Relaxed point defects in Zn3Se2S (Cc)

Each is one defect in a periodic cell, named by the atoms that it adds and removes. Nearby atoms may have rearranged, and its site needn't be the most stable one. Unless it was free, the lattice is the bulk crystal's, which may come from another functional.

Co in place of one Zn atom (CoS8Se16Zn23, charge -1, atomic moments summing to 1.9 μB), relaxed in r2SCAN:
48
Lattice="-5.6837 5.9117 6.4326 -5.6837 -5.9117 6.4326 7.9661 5.9117 6.4333" pbc="T T T"
Zn -1.137 -0.93 3.188
Zn -1.137 2.887 3.251
S -2.228 0.965 4.069
Se 1.179 2.98 4.069
Zn -2.269 0.915 6.428
Zn -2.305 -2.92 6.538
Zn -5.6 -0.991 6.532
Zn -5.697 3.035 6.517
Zn 1.122 3.039 6.514
Zn 4.668 4.901 6.525
Zn -2.207 4.979 6.538
S -3.374 -0.96 7.29
Se 0.038 0.992 7.297
Se -3.366 2.932 7.28
Se 3.438 2.922 7.29
S 6.852 4.905 7.291
S 0.027 4.957 7.295
Zn -3.399 -0.92 9.644
Zn -6.735 0.984 9.737
Zn -3.405 2.882 9.726
Zn 0.009 4.996 9.657
Zn -3.311 6.902 9.666
Zn 3.522 6.903 9.725
Zn 0.013 8.783 9.733
Zn 0.165 0.982 9.76
Zn 3.393 2.84 9.752
Se -7.926 -1 10.51
Se -1.095 -0.997 10.501
S -4.509 0.964 10.504
Se -7.921 2.98 10.514
Se -1.088 2.975 10.506
Se -4.509 4.92 10.503
Se 2.318 4.926 10.502
S -1.107 6.876 10.503
Se 2.329 8.894 10.497
S 2.321 0.974 10.591
Zn -4.523 0.907 12.865
Co 2.168 0.853 12.905
Zn -4.443 4.922 12.95
Zn -1.138 6.825 12.864
Zn -1.098 3.062 12.967
Se -9.147 1 13.688
Se -2.219 0.996 13.71
Se -5.639 2.921 13.715
Se 1.207 2.931 13.695
S -2.242 4.955 13.736
Se 1.168 6.907 13.721
Zn -2.286 5.054 16.109

Co in place of one Zn atom (CoS8Se16Zn23, charge -3, atomic moments summing to 1.9 μB), relaxed in r2SCAN:
48
Lattice="-5.6837 5.9117 6.4326 -5.6837 -5.9117 6.4326 7.9661 5.9117 6.4333" pbc="T T T"
Zn -1.155 -0.921 3.222
Zn -1.153 2.86 3.234
S -2.249 0.967 4.064
Se 1.168 2.984 4.062
Zn -2.274 0.905 6.423
Zn -2.271 -2.872 6.52
Zn -5.744 3.006 6.544
Zn 1.116 3.046 6.512
Zn -2.192 4.92 6.504
Zn 4.648 4.917 6.526
Co -5.462 -0.982 6.625
S -3.332 -0.967 7.282
Se 0.046 0.986 7.282
Se -3.39 2.924 7.274
Se 3.428 2.933 7.297
S 0.021 4.959 7.291
S 6.851 4.955 7.304
Zn -3.399 -0.921 9.606
Zn -6.727 0.991 9.658
Zn 0.115 0.99 9.734
Zn -3.41 2.875 9.722
Zn 0.066 4.99 9.666
Zn -3.302 6.913 9.721
Zn 0.011 8.772 9.739
Zn 3.374 2.934 9.76
Zn 3.487 6.828 9.752
Se -7.916 -0.997 10.493
Se -1.1 -0.998 10.505
S -4.517 0.956 10.485
S 2.321 0.969 10.513
Se -7.927 2.962 10.5
Se -1.095 2.979 10.508
Se -4.517 4.923 10.495
S -1.098 6.864 10.507
Se 2.331 8.873 10.514
Se 2.29 4.918 10.625
Zn -4.535 0.903 12.837
Zn 2.238 0.956 12.887
Zn -4.42 4.914 12.949
Zn -1.109 6.841 12.881
Zn -1.11 3.024 12.97
Se -9.073 0.996 13.708
Se -2.246 0.983 13.723
Se -5.628 2.917 13.718
Se 1.193 3 13.682
S -2.223 4.952 13.734
Se 1.179 6.844 13.671
Zn -2.261 4.993 16.09

Co in place of one Zn atom (CoS8Se16Zn23, charge -2, atomic moments summing to 1.3 μB), loosely relaxed in r2SCAN:
48
Lattice="-5.6837 5.9117 6.4326 -5.6837 -5.9117 6.4326 7.9661 5.9117 6.4333" pbc="T T T"
Zn -1.152 -0.923 3.23
Zn -1.163 2.891 3.276
S -2.24 0.966 4.105
Se 1.165 2.973 4.083
Zn -2.279 0.92 6.451
Zn 1.137 3.044 6.529
Zn 4.722 4.937 6.549
Zn -2.32 -2.937 6.58
Zn -5.61 -1.033 6.578
Zn -5.718 3.085 6.58
Zn -2.192 4.984 6.573
S -3.367 -0.966 7.312
Se 0.039 0.988 7.292
Se -3.369 2.95 7.307
Se 3.465 2.966 7.288
S 0.045 4.956 7.312
S 6.891 5.003 7.351
Zn -3.403 -0.929 9.665
Zn 0.134 0.996 9.744
Zn 3.406 2.882 9.737
Zn 0.016 4.99 9.674
Zn -3.294 6.901 9.713
Zn -6.742 0.997 9.764
Zn -3.418 2.875 9.754
Zn 3.514 6.911 9.765
Zn 0.012 8.792 9.754
Se -7.924 -0.989 10.542
Se -1.092 -0.978 10.516
S -4.511 0.954 10.534
S 2.328 0.979 10.476
Se -1.097 2.977 10.535
Se -4.509 4.926 10.513
Se 2.317 4.928 10.54
S -1.083 6.873 10.528
Se 2.324 8.909 10.544
Se -7.934 2.984 10.554
Co 2.204 0.834 12.729
Zn -4.521 0.922 12.893
Zn -1.121 6.844 12.889
Zn -1.066 3.049 12.998
Zn -4.427 4.921 12.954
Se -9.171 0.98 13.737
Se -2.216 0.995 13.739
Se -5.645 2.942 13.737
Se 1.231 2.852 13.729
S -2.218 4.952 13.73
Se 1.178 6.908 13.749
Zn -2.256 5.022 16.094

Co in place of one Zn atom (CoS8Se16Zn23, atomic moments summing to 2.7 μB), loosely relaxed in r2SCAN:
48
Lattice="-5.6837 5.9117 6.4326 -5.6837 -5.9117 6.4326 7.9661 5.9117 6.4333" pbc="T T T"
Zn -1.132 -0.904 3.207
Zn -1.139 2.865 3.297
S -2.247 0.96 4.082
Se 1.176 2.984 4.074
Zn -2.271 0.912 6.439
Zn -2.278 -2.878 6.506
Zn -5.59 -0.992 6.523
Zn -5.695 3.032 6.519
Zn 1.125 3.039 6.519
Zn -2.179 4.916 6.508
Zn 4.645 4.935 6.526
S -3.376 -0.967 7.294
Se 0.038 0.993 7.299
Se -3.371 2.927 7.291
Se 3.449 2.932 7.292
S 0.025 4.95 7.296
S 6.87 4.972 7.276
Zn -3.401 -0.917 9.649
Zn -6.723 0.987 9.732
Zn 0.104 0.982 9.749
Zn -3.415 2.877 9.736
Zn 3.407 2.873 9.741
Zn 0.001 4.995 9.654
Zn -3.317 6.904 9.73
Zn 3.505 6.9 9.744
Zn 0 8.781 9.73
Se -7.92 -0.999 10.49
Se -1.1 -1.002 10.509
S -4.513 0.959 10.508
S 2.313 0.957 10.539
Se -7.916 2.987 10.491
Se -1.097 2.98 10.503
Se -4.513 4.919 10.508
Se 2.306 4.916 10.507
S -1.108 6.873 10.505
Se 2.312 8.894 10.505
Zn -4.55 0.909 12.862
Co 2.287 0.905 12.851
Zn -1.14 6.825 12.864
Zn -1.133 3.035 12.951
Zn -4.447 4.922 12.956
Se -9.079 0.988 13.705
Se -2.25 1 13.73
Se -5.646 2.926 13.717
Se 1.192 2.909 13.713
S -2.236 4.946 13.731
Se 1.163 6.901 13.722
Zn -2.263 4.997 16.087

Co in place of one Zn atom (CoS8Se16Zn23, charge +2, atomic moments summing to 2.7 μB), relaxed in r2SCAN:
48
Lattice="-5.6837 5.9117 6.4326 -5.6837 -5.9117 6.4326 7.9661 5.9117 6.4333" pbc="T T T"
Zn -1.125 -0.891 3.211
Zn -1.142 2.858 3.312
S -2.241 0.964 4.081
Se 1.186 2.984 4.059
Zn -2.271 0.912 6.44
Zn -2.287 -2.868 6.494
Zn -5.584 -0.972 6.524
Zn -5.7 3.027 6.518
Zn 1.117 3.039 6.525
Zn -2.191 4.916 6.498
Zn 4.641 4.935 6.53
S -3.371 -0.971 7.288
Se 0.043 0.999 7.302
Se -3.363 2.931 7.285
Se 3.46 2.931 7.291
S 0.013 4.944 7.288
S 6.895 4.985 7.258
Zn -3.401 -0.909 9.646
Zn -6.723 0.989 9.732
Zn -3.422 2.874 9.748
Zn -0.005 4.997 9.653
Zn -3.32 6.899 9.74
Zn -0.011 8.78 9.74
Zn 0.109 0.978 9.761
Zn 3.409 2.877 9.752
Zn 3.507 6.892 9.756
Se -7.907 -1.007 10.476
Se -1.095 -1.002 10.51
S -4.514 0.961 10.506
Se -7.899 2.997 10.468
Se -1.085 2.975 10.511
Se -4.507 4.916 10.504
Se 2.308 4.91 10.502
S -1.11 6.873 10.5
Se 2.319 8.887 10.495
S 2.326 0.958 10.564
Zn -4.564 0.904 12.862
Co 2.281 0.917 12.863
Zn -1.149 6.815 12.864
Zn -1.165 3.024 12.969
Zn -4.457 4.926 12.965
Se -9.099 0.994 13.691
Se -2.256 0.991 13.733
Se -5.649 2.926 13.711
Se 1.211 2.906 13.689
S -2.24 4.939 13.74
Se 1.161 6.906 13.715
Zn -2.259 4.986 16.098

Co in place of one Zn atom (CoS8Se16Zn23, charge +1, atomic moments summing to 3.5 μB), relaxed in HSE06:
48
Lattice="-5.6837 5.9117 6.4326 -5.6837 -5.9117 6.4326 7.9661 5.9117 6.4333" pbc="T T T"
Zn -1.143 -0.906 3.218
Co -1.146 2.871 3.295
S -2.238 0.973 4.075
Se 1.164 2.979 4.065
Zn -2.275 0.91 6.426
Zn -2.29 -2.881 6.531
Zn -5.596 -0.991 6.522
Zn -5.703 3.034 6.518
Zn 1.138 3.035 6.515
Zn -2.172 4.932 6.51
Zn 4.642 4.93 6.527
S -3.378 -0.966 7.292
Se 0.034 0.998 7.285
Se -3.369 2.936 7.266
Se 3.464 2.937 7.3
S 0.04 4.949 7.29
S 6.861 4.947 7.288
Zn 0.004 4.997 9.644
Zn -3.414 -0.921 9.653
Zn -6.729 0.977 9.741
Zn 0.099 0.995 9.736
Zn -3.422 2.882 9.724
Zn -3.315 6.906 9.743
Zn 3.518 6.898 9.734
Zn -0.011 8.797 9.747
Zn 3.404 2.881 9.752
Se -7.921 -1.01 10.497
Se -1.1 -0.985 10.502
S -4.51 0.968 10.501
S 2.313 0.961 10.51
Se -7.908 2.981 10.504
Se -1.098 2.986 10.494
Se -4.514 4.919 10.498
Se 2.313 4.925 10.504
S -1.096 6.877 10.504
Se 2.322 8.894 10.49
Zn -4.548 0.913 12.86
Zn 2.273 0.925 12.869
Zn -1.137 3.038 12.946
Zn -1.138 6.832 12.866
Zn -4.45 4.936 12.953
Se -9.064 0.992 13.721
Se -2.243 1 13.715
Se -5.637 2.937 13.714
Se 1.181 2.934 13.728
S -2.238 4.951 13.718
Se 1.173 6.907 13.717
Zn -2.259 5.004 16.079

Co in place of one Zn atom (CoS8Se16Zn23, atomic moments summing to 2.8 μB), relaxed in HSE06:
48
Lattice="-5.6837 5.9117 6.4326 -5.6837 -5.9117 6.4326 7.9661 5.9117 6.4333" pbc="T T T"
Zn -1.14 -0.91 3.219
Co -1.135 2.874 3.291
S -2.236 0.981 4.072
Se 1.163 2.98 4.06
Zn -2.274 0.92 6.428
Zn -2.279 -2.877 6.51
Zn -5.59 -0.984 6.518
Zn -5.694 3.038 6.517
Zn 1.13 3.035 6.507
Zn -2.177 4.923 6.51
Zn 4.646 4.928 6.519
S -3.377 -0.96 7.29
Se 0.029 0.993 7.287
Se -3.375 2.935 7.289
Se 3.446 2.936 7.285
S 0.034 4.949 7.291
S 6.858 4.954 7.295
Zn -3.409 -0.916 9.647
Zn 0.004 4.997 9.648
Zn -6.728 0.986 9.735
Zn 0.101 0.987 9.733
Zn -3.414 2.881 9.736
Zn 3.409 2.883 9.732
Zn -3.313 6.901 9.729
Zn 3.516 6.906 9.736
Zn -0.002 8.792 9.732
Se -7.917 -1.009 10.495
Se -1.106 -0.99 10.504
S -4.514 0.964 10.508
S 2.315 0.965 10.51
Se -7.922 2.982 10.5
Se -1.094 2.98 10.505
Se -4.518 4.924 10.504
Se 2.309 4.926 10.506
S -1.103 6.876 10.508
Se 2.316 8.894 10.505
Zn -4.546 0.917 12.865
Zn 2.279 0.921 12.866
Zn -1.134 6.831 12.865
Zn -1.136 3.036 12.95
Zn -4.448 4.926 12.95
Se -9.064 0.992 13.715
Se -2.242 0.996 13.722
Se -5.646 2.934 13.719
Se 1.182 2.935 13.733
S -2.237 4.951 13.727
Se 1.17 6.905 13.722
Zn -2.26 4.997 16.086

Co in place of one Zn atom (CoS8Se16Zn23, charge -1, atomic moments summing to 1.9 μB), relaxed in HSE06:
48
Lattice="-5.6837 5.9117 6.4326 -5.6837 -5.9117 6.4326 7.9661 5.9117 6.4333" pbc="T T T"
Zn -1.134 -0.911 3.213
Co -1.267 2.801 3.392
Se 1.093 2.988 4.039
S -2.265 0.893 4.092
Zn -2.279 0.893 6.417
Zn -2.294 -2.878 6.515
Zn -5.613 -1.034 6.532
Zn -5.678 3.04 6.499
Zn 1.14 3.039 6.451
Zn 4.661 4.931 6.52
Zn -2.181 4.952 6.462
S -3.388 -0.967 7.309
Se 0.035 0.999 7.281
Se -3.356 2.939 7.272
Se 3.454 2.938 7.284
S 0.034 4.95 7.28
S 6.875 4.957 7.285
Zn -0.004 4.997 9.635
Zn -3.433 -0.961 9.674
Zn -6.735 0.988 9.739
Zn 0.106 0.991 9.725
Zn -3.411 2.887 9.719
Zn 3.409 2.886 9.734
Zn 3.531 6.882 9.734
Zn 0.015 8.795 9.734
Zn -3.336 6.964 9.755
Se -7.895 -0.984 10.476
Se -1.099 -0.989 10.502
S -4.506 0.971 10.499
S 2.312 0.97 10.51
Se -7.92 2.984 10.501
Se -1.097 2.98 10.501
Se -4.506 4.932 10.498
Se 2.29 4.922 10.503
S -1.099 6.882 10.504
Se 2.338 8.899 10.486
Zn -4.539 0.916 12.854
Zn 2.255 0.983 12.882
Zn -4.438 4.931 12.945
Zn -1.118 6.831 12.867
Zn -1.07 3.041 12.96
Se -9.071 0.995 13.73
Se -2.234 1.002 13.711
Se -5.645 2.937 13.714
S -2.226 4.95 13.723
Se 1.189 6.91 13.713
Se 1.186 2.941 13.812
Zn -2.213 5.02 16.098

Co in place of one Zn atom (CoS8Se16Zn23, charge +3, atomic moments summing to 2 μB), relaxed in HSE06:
48
Lattice="-5.6837 5.9117 6.4326 -5.6837 -5.9117 6.4326 7.9661 5.9117 6.4333" pbc="T T T"
Zn -1.142 -0.921 3.207
Co -1.148 2.86 3.308
S -2.222 0.979 4.057
Se 1.158 2.983 4.058
Zn -2.267 0.91 6.421
Zn -2.292 -2.866 6.535
Zn -5.585 -0.96 6.544
Zn -5.703 3.04 6.521
Zn 1.126 3.031 6.537
Zn -2.144 4.914 6.534
Zn 4.636 4.927 6.53
S -3.373 -0.959 7.294
Se 0.031 0.998 7.279
Se -3.358 2.934 7.258
Se 3.461 2.936 7.301
S 0.049 4.948 7.296
S 6.853 4.943 7.285
Zn -3.424 -0.9 9.645
Zn -6.72 1.015 9.748
Zn 0.102 0.973 9.741
Zn -3.413 2.883 9.732
Zn 0.001 5.007 9.661
Zn -3.317 6.887 9.729
Zn 3.517 6.898 9.74
Zn -0.023 8.795 9.738
Zn 3.381 2.879 9.762
Se -7.905 -1.011 10.475
Se -1.108 -0.997 10.5
S -4.51 0.972 10.501
S 2.318 0.954 10.52
Se -7.917 2.985 10.5
Se -1.082 2.975 10.492
Se -4.518 4.923 10.485
Se 2.312 4.927 10.522
S -1.104 6.887 10.503
Se 2.324 8.892 10.487
Zn -4.543 0.916 12.859
Zn 2.27 0.893 12.874
Zn -4.449 4.936 12.944
Zn -1.148 6.832 12.863
Zn -1.157 3.032 12.952
Se -9.063 0.992 13.696
Se -2.237 0.996 13.721
Se -5.633 2.939 13.7
Se 1.189 2.95 13.745
S -2.237 4.946 13.711
Se 1.167 6.913 13.721
Zn -2.278 4.998 16.055

Co in place of one Zn atom (CoS8Se16Zn23, charge -3), relaxed in HSE06:
48
Lattice="-5.6837 5.9117 6.4326 -5.6837 -5.9117 6.4326 7.9661 5.9117 6.4333" pbc="T T T"
Zn -1.178 -0.838 3.253
Co -1.123 2.829 3.614
S -2.259 1.032 4.047
Se 1.156 2.981 4.041
Zn -2.264 0.948 6.347
Zn 1.117 3.034 6.446
Zn -2.167 4.886 6.43
Zn -5.724 -4.872 6.49
Zn -2.336 -2.881 6.523
Zn -5.708 3.044 6.546
Zn 4.661 4.941 6.54
Zn -5.63 -1.106 6.574
S -3.37 -0.932 7.293
Se 0.038 0.994 7.286
Se -3.384 2.931 7.308
Se 3.451 2.934 7.298
S 0.04 4.948 7.29
S 6.863 4.981 7.307
Zn 0.012 4.988 9.639
Zn -3.398 -0.959 9.665
Zn 0.109 0.995 9.727
Zn -3.304 6.948 9.746
Zn 3.538 6.877 9.75
Zn 0.03 8.788 9.74
Zn -6.784 0.931 9.772
Zn -3.448 2.878 9.752
Zn 3.418 2.886 9.761
Se -7.918 -1.081 10.46
Se -1.074 -0.987 10.517
S -4.525 0.943 10.508
S 2.299 0.984 10.532
Se -7.915 2.99 10.512
Se -1.102 2.979 10.526
Se -4.519 4.947 10.51
Se 2.29 4.911 10.53
S -1.076 6.868 10.516
Se 2.334 8.899 10.515
Zn -4.543 0.912 12.86
Zn -1.112 6.813 12.88
Zn -0.997 3.04 13.004
Zn -4.439 4.926 12.957
Se -9.055 0.958 13.723
Se -2.243 1.012 13.714
Se -5.672 2.93 13.717
S -2.228 4.937 13.726
Se 1.182 6.885 13.731
Se 1.194 2.925 14.04
Zn -2.229 5.033 16.112

V in place of one Zn atom (S8Se16VZn23, charge +3), relaxed in r2SCAN:
48
Lattice="-5.6837 5.9117 6.4326 -5.6837 -5.9117 6.4326 7.9661 5.9117 6.4333" pbc="T T T"
Zn -1.085 -0.907 3.195
Zn -1.113 2.897 3.427
S -2.222 0.96 4.038
Se 1.197 2.951 4.071
Zn -5.601 -5.093 6.387
Zn -2.239 0.999 6.378
V -5.57 -0.978 6.477
Zn 1.122 3.01 6.527
Zn -5.602 3.156 6.473
Zn -2.151 4.921 6.533
Zn 4.633 4.927 6.502
S -3.476 -0.976 7.222
Se 0.011 0.979 7.29
Se -3.356 2.93 7.307
Se 3.459 2.934 7.303
S 0.062 4.94 7.3
S 6.839 4.961 7.284
Zn -0.123 4.986 9.613
Zn 0.083 0.96 9.726
Zn 3.466 2.761 9.722
Zn -3.302 6.867 9.739
Zn 3.555 7.014 9.74
Zn -0.04 8.798 9.713
Zn -3.426 -0.923 9.761
Zn -3.406 2.89 9.754
Zn -6.686 0.955 9.858
Se -7.889 2.979 10.443
Se -7.937 -0.996 10.504
Se -1.125 -0.998 10.495
S -4.494 0.975 10.526
S 2.287 0.953 10.512
Se -1.074 2.96 10.512
Se -4.503 4.912 10.51
S -1.089 6.878 10.515
Se 2.274 8.899 10.508
Se 2.325 4.911 10.59
Zn -1.263 6.808 12.824
Zn -4.555 0.931 12.89
Zn -7.918 2.941 12.875
Zn -1.249 3.051 12.914
Zn -4.464 4.925 12.944
Se -9.05 0.988 13.728
Se -5.657 2.945 13.717
Se 1.261 3.076 13.677
Se 1.244 6.77 13.678
Se -2.229 0.993 13.753
S -2.25 4.946 13.757
Zn -2.281 4.991 16.105

V in place of one Zn atom (S8Se16VZn23, charge +1, atomic moments summing to 1.8 μB), loosely relaxed in r2SCAN:
48
Lattice="-5.6837 5.9117 6.4326 -5.6837 -5.9117 6.4326 7.9661 5.9117 6.4333" pbc="T T T"
Zn -1.128 -0.901 3.266
Zn -1.135 2.861 3.339
S -2.251 0.964 4.088
Se 1.179 2.988 4.07
Zn -2.266 0.914 6.446
Zn -2.257 -2.826 6.495
Zn -5.566 -0.957 6.512
Zn -5.675 2.997 6.504
Zn 1.124 3.045 6.519
Zn -2.164 4.875 6.494
Zn 4.602 4.933 6.511
S -3.377 -0.959 7.304
Se 0.043 0.996 7.286
Se -3.373 2.923 7.297
Se 3.451 2.926 7.283
S 0.021 4.951 7.295
S 6.854 4.958 7.298
Zn -0.004 5 9.648
Zn -3.4 -0.906 9.657
Zn -6.712 0.989 9.732
Zn 0.057 0.991 9.715
Zn -3.416 2.872 9.744
Zn 3.438 2.916 9.714
Zn -0.006 8.78 9.727
Zn -3.321 6.9 9.786
Zn 3.502 6.899 9.752
Se -7.921 -0.996 10.486
Se -1.096 -0.998 10.507
S -4.515 0.962 10.511
S 2.315 0.965 10.493
Se -7.91 2.982 10.492
Se -1.095 2.985 10.503
Se -4.511 4.914 10.514
Se 2.3 4.912 10.51
S -1.109 6.874 10.505
Se 2.308 8.895 10.503
V 2.302 0.902 12.839
Zn -4.56 0.909 12.86
Zn -1.173 3.013 12.935
Zn -1.14 6.819 12.859
Zn -4.45 4.916 12.962
Se -9.05 0.997 13.715
Se -2.26 0.992 13.74
Se -5.649 2.924 13.72
Se 1.187 2.912 13.72
S -2.232 4.936 13.724
Se 1.158 6.902 13.725
Zn -2.248 4.959 16.063

V in place of one Zn atom (S8Se16VZn23, charge -1, atomic moments summing to 3.1 μB), loosely relaxed in r2SCAN:
48
Lattice="-5.6837 5.9117 6.4326 -5.6837 -5.9117 6.4326 7.9661 5.9117 6.4333" pbc="T T T"
Zn -1.166 -0.942 3.244
Zn -1.165 2.909 3.293
S -2.243 0.969 4.072
Se 1.166 2.982 4.071
Zn -2.299 0.917 6.421
Zn -5.606 -0.995 6.538
Zn 1.116 3.028 6.511
Zn -5.708 3.053 6.518
Zn 4.658 4.899 6.525
Zn -2.292 -2.908 6.562
Zn -2.19 4.961 6.561
Se 3.435 2.939 7.25
S -3.379 -0.963 7.294
Se 0.006 0.98 7.256
Se -3.38 2.937 7.294
S 0.048 4.951 7.291
S 6.802 4.85 7.378
Zn -3.397 -0.927 9.647
Zn -6.735 0.981 9.743
Zn 0.133 0.998 9.694
Zn -3.414 2.88 9.736
Zn 3.411 2.886 9.697
Zn 0.017 4.997 9.65
Zn -3.293 6.903 9.743
Zn 3.513 6.909 9.728
Zn 0.013 8.788 9.737
S 2.336 0.978 10.387
Se -7.947 -0.976 10.549
Se -1.083 -0.98 10.491
S -4.508 0.954 10.511
Se -1.085 2.978 10.495
Se -4.518 4.922 10.499
Se 2.318 4.925 10.506
S -1.076 6.873 10.525
Se 2.324 8.901 10.498
Se -7.943 2.957 10.554
V 2.242 0.821 12.816
Zn -4.523 0.917 12.869
Zn -4.439 4.923 12.94
Zn -1.125 6.828 12.878
Zn -1.095 3.052 12.955
Se -2.22 0.991 13.711
Se -5.629 2.939 13.723
S -2.233 4.938 13.692
Se 1.171 6.908 13.731
Se -9.063 0.997 13.773
Se 1.183 2.962 13.754
Zn -2.268 5.015 16.058

V in place of one Zn atom (S8Se16VZn23, charge -3, atomic moments summing to 2.9 μB), loosely relaxed in r2SCAN:
48
Lattice="-5.6837 5.9117 6.4326 -5.6837 -5.9117 6.4326 7.9661 5.9117 6.4333" pbc="T T T"
Zn -1.161 -0.957 3.297
Zn -1.166 2.897 3.291
S -2.252 0.967 4.091
Se 1.163 2.955 4.073
Zn -2.274 0.908 6.437
Zn 1.134 3.04 6.519
Zn 4.782 5.023 6.476
Zn -2.331 -2.948 6.596
Zn -5.612 -1.013 6.56
Zn -5.686 3.05 6.552
Zn -2.197 4.975 6.576
Se 3.481 3.01 7.193
S -3.384 -0.965 7.297
Se 0.025 0.998 7.3
Se -3.357 2.924 7.306
S 0.048 4.959 7.301
S 6.853 4.84 7.44
Zn -3.413 -0.948 9.645
Zn 3.442 2.905 9.636
Zn -6.735 0.98 9.745
Zn -3.424 2.88 9.748
Zn 0.02 5.003 9.654
Zn -3.288 6.893 9.67
Zn 3.497 6.903 9.749
Zn 0.016 8.782 9.736
Zn 0.145 0.993 9.792
S 2.377 0.995 10.311
Se -1.107 -0.997 10.465
S -4.509 0.948 10.512
Se -1.098 2.989 10.494
Se -4.508 4.927 10.527
Se 2.318 4.908 10.521
S -1.084 6.876 10.514
Se 2.331 8.913 10.517
Se -7.929 -0.991 10.557
Se -7.941 2.947 10.577
V 2.042 0.804 12.667
Zn -4.508 0.912 12.877
Zn -1.082 3.047 12.948
Zn -1.132 6.847 12.875
Zn -4.448 4.924 12.965
Se -9.192 0.967 13.694
Se -2.217 1.011 13.732
Se -5.642 2.918 13.722
S -2.234 4.945 13.681
Se 1.165 6.904 13.737
Se 1.175 2.942 13.752
Zn -2.23 5.011 16.042

V in place of one Zn atom (S8Se16VZn23, charge -2, atomic moments summing to 3.5 μB), relaxed in r2SCAN:
48
Lattice="-5.6837 5.9117 6.4326 -5.6837 -5.9117 6.4326 7.9661 5.9117 6.4333" pbc="T T T"
Zn -1.166 -0.957 3.273
Zn -1.167 2.904 3.287
S -2.255 0.967 4.083
Se 1.165 2.963 4.069
Zn -2.286 0.905 6.428
Zn 1.135 3.034 6.513
Zn -5.691 3.06 6.55
Zn 4.739 4.989 6.49
Zn -2.318 -2.942 6.594
Zn -5.619 -1.015 6.565
Zn -2.196 4.979 6.574
Se 3.472 2.985 7.207
S -3.387 -0.969 7.298
Se 0.015 0.995 7.275
Se -3.359 2.927 7.297
S 0.051 4.951 7.302
S 6.834 4.856 7.413
Zn -3.41 -0.941 9.648
Zn -3.419 2.881 9.74
Zn 3.43 2.896 9.657
Zn 0.021 5 9.658
Zn -3.281 6.892 9.701
Zn 3.497 6.901 9.742
Zn 0.021 8.789 9.738
Zn -6.74 0.982 9.751
Zn 0.136 0.999 9.75
S 2.355 0.989 10.314
Se -1.101 -0.987 10.47
S -4.511 0.952 10.517
Se -1.096 2.986 10.493
Se -4.513 4.921 10.519
Se 2.319 4.911 10.524
S -1.071 6.879 10.523
Se 2.335 8.911 10.515
Se -7.933 -0.988 10.556
Se -7.944 2.951 10.574
V 2.098 0.815 12.682
Zn -4.514 0.91 12.881
Zn -1.08 3.048 12.949
Zn -1.125 6.837 12.883
Zn -4.441 4.926 12.958
Se -9.155 0.975 13.726
Se -2.221 1.01 13.727
Se -5.629 2.925 13.724
S -2.232 4.941 13.685
Se 1.17 6.91 13.743
Se 1.177 2.937 13.752
Zn -2.238 5.014 16.05

V in place of one Zn atom (S8Se16VZn23, atomic moments summing to 2.5 μB), loosely relaxed in r2SCAN:
48
Lattice="-5.6837 5.9117 6.4326 -5.6837 -5.9117 6.4326 7.9661 5.9117 6.4333" pbc="T T T"
Zn -1.147 -0.939 3.266
Zn -1.137 2.89 3.305
S -2.235 0.969 4.074
Se 1.179 2.99 4.072
Zn -2.267 0.919 6.431
Zn -2.267 -2.866 6.529
Zn -5.569 -0.931 6.513
Zn -5.667 2.968 6.493
Zn 1.117 3.04 6.515
Zn -2.171 4.93 6.529
Zn 4.601 4.9 6.503
S -3.37 -0.951 7.294
Se 0.036 0.991 7.278
Se -3.363 2.929 7.289
Se 3.431 2.916 7.277
S 0.037 4.955 7.298
S 6.783 4.773 7.351
Zn -3.399 -0.91 9.647
Zn -6.723 0.982 9.743
Zn 0.103 0.994 9.716
Zn -3.413 2.878 9.736
Zn 3.418 2.898 9.717
Zn 0.007 4.998 9.654
Zn -3.309 6.907 9.736
Zn 3.522 6.904 9.722
Zn 0.006 8.779 9.732
Se -7.928 -0.993 10.514
Se -1.093 -0.994 10.493
S -4.51 0.963 10.508
S 2.32 0.991 10.47
Se -7.926 2.964 10.523
Se -1.094 2.983 10.501
Se -4.511 4.919 10.506
Se 2.316 4.933 10.5
S -1.102 6.873 10.509
Se 2.327 8.894 10.489
V 2.181 0.83 12.9
Zn -4.533 0.91 12.861
Zn -1.131 3.052 12.945
Zn -1.138 6.823 12.861
Zn -4.443 4.92 12.951
Se -9.048 1.011 13.723
Se -2.226 1 13.712
Se -5.63 2.925 13.721
Se 1.187 3.02 13.724
S -2.24 4.95 13.725
Se 1.155 6.905 13.733
Zn -2.262 5.013 16.076

V in place of one Zn atom (S8Se16VZn23, charge +2, atomic moments summing to 1 μB), loosely relaxed in r2SCAN:
48
Lattice="-5.6837 5.9117 6.4326 -5.6837 -5.9117 6.4326 7.9661 5.9117 6.4333" pbc="T T T"
Zn -1.099 -0.963 3.189
V -1.115 2.879 3.271
Se 1.155 2.973 4.003
S -2.233 1.06 4.075
Zn -5.642 -5.081 6.416
Zn -2.254 -2.857 6.515
Zn -5.556 -0.9 6.503
Zn -2.258 0.95 6.514
Zn -5.701 3.045 6.533
Zn 4.629 4.921 6.505
Zn 1.112 3.03 6.59
Zn -2.147 4.893 6.593
S -3.373 -0.952 7.276
Se 0.042 0.984 7.291
Se -3.382 2.94 7.317
Se 3.433 2.928 7.254
S 0.048 4.955 7.3
S 6.835 4.95 7.292
Zn -3.373 -0.831 9.613
Zn 0.098 0.969 9.743
Zn -6.687 1.083 9.699
Zn 3.392 2.873 9.7
Zn 0.011 5.002 9.664
Zn -3.27 6.809 9.678
Zn 3.434 6.923 9.721
Zn -0.02 8.784 9.713
Zn -3.398 2.879 9.775
Se -7.92 -1.082 10.495
Se -1.115 -1.003 10.5
S -4.524 0.966 10.519
S 2.315 0.966 10.518
Se -7.951 2.997 10.506
Se -1.065 2.976 10.521
Se -4.518 4.918 10.513
Se 2.321 4.911 10.515
S -1.105 6.875 10.5
Se 2.291 8.9 10.526
Zn -1.151 6.827 12.845
Zn -4.546 0.925 12.873
Zn -1.223 3.035 12.939
Zn -4.443 4.914 12.959
Se -9.039 0.991 13.677
Se -2.238 0.988 13.729
Se -5.638 2.933 13.714
S -2.235 4.956 13.73
Se 1.148 6.917 13.719
Se 1.216 2.932 13.753
Zn -2.352 4.983 16.056
